Relaxed crystal structures

La2Cu7Ga3 (P2/m), relaxed in r2SCAN:
{"group": "P2/m", "cell": {"a": 5.215, "b": 4.17, "c": 9.029, "beta": 90.72}, "sites": [["La", "2m", 0.2532, 0, 0.2495], ["Cu", "1b", 0, 0.5, 0], ["Cu", "1e", 0.5, 0.5, 0], ["Cu", "1f", 0, 0.5, 0.5], ["Cu", "2m", 0.2404, 0, 0.5825], ["Cu", "2m", 0.2507, 0, 0.9199], ["Ga", "1h", 0.5, 0.5, 0.5], ["Ga", "2n", 0.2371, 0.5, 0.7568]]}

Pr2Cu7Al3 (P2/m), relaxed in r2SCAN:
{"group": "P2/m", "cell": {"a": 5.195, "b": 4.164, "c": 8.972, "beta": 90.89}, "sites": [["Pr", "2m", 0.2534, 0, 0.2479], ["Cu", "1b", 0, 0.5, 0], ["Cu", "1e", 0.5, 0.5, 0], ["Cu", "1f", 0, 0.5, 0.5], ["Cu", "2m", 0.2434, 0, 0.5836], ["Cu", "2m", 0.2504, 0, 0.9183], ["Al", "1h", 0.5, 0.5, 0.5], ["Al", "2n", 0.2375, 0.5, 0.7563]]}

Th2Cu7Al3 (P2/m), relaxed in r2SCAN:
{"group": "P2/m", "cell": {"a": 5.182, "b": 4.157, "c": 8.96, "beta": 90.7}, "sites": [["Th", "2m", 0.254, 0, 0.2478], ["Cu", "1b", 0, 0.5, 0], ["Cu", "1e", 0.5, 0.5, 0], ["Cu", "1f", 0, 0.5, 0.5], ["Cu", "2m", 0.2421, 0, 0.5836], ["Cu", "2m", 0.2487, 0, 0.9192], ["Al", "1h", 0.5, 0.5, 0.5], ["Al", "2n", 0.239, 0.5, 0.7569]]}

Th2Cu7Ga3 (P2/m), relaxed in r2SCAN:
{"group": "P2/m", "cell": {"a": 5.145, "b": 4.154, "c": 8.962, "beta": 90.82}, "sites": [["Th", "2m", 0.254, 0, 0.2491], ["Cu", "1b", 0, 0.5, 0], ["Cu", "1e", 0.5, 0.5, 0], ["Cu", "1f", 0, 0.5, 0.5], ["Cu", "2m", 0.239, 0, 0.5823], ["Cu", "2m", 0.2493, 0, 0.9218], ["Ga", "1h", 0.5, 0.5, 0.5], ["Ga", "2n", 0.2376, 0.5, 0.7573]]}

CaCu2Al3 (P6/mmm), relaxed in r2SCAN:
{"group": "P6/mmm", "cell": {"a": 5.384, "c": 4.047}, "sites": [["Ca", "1a", 0, 0, 0], ["Cu", "2c", "1/3", "2/3", 0], ["Al", "3g", 0.5, 0, 0.5]]}
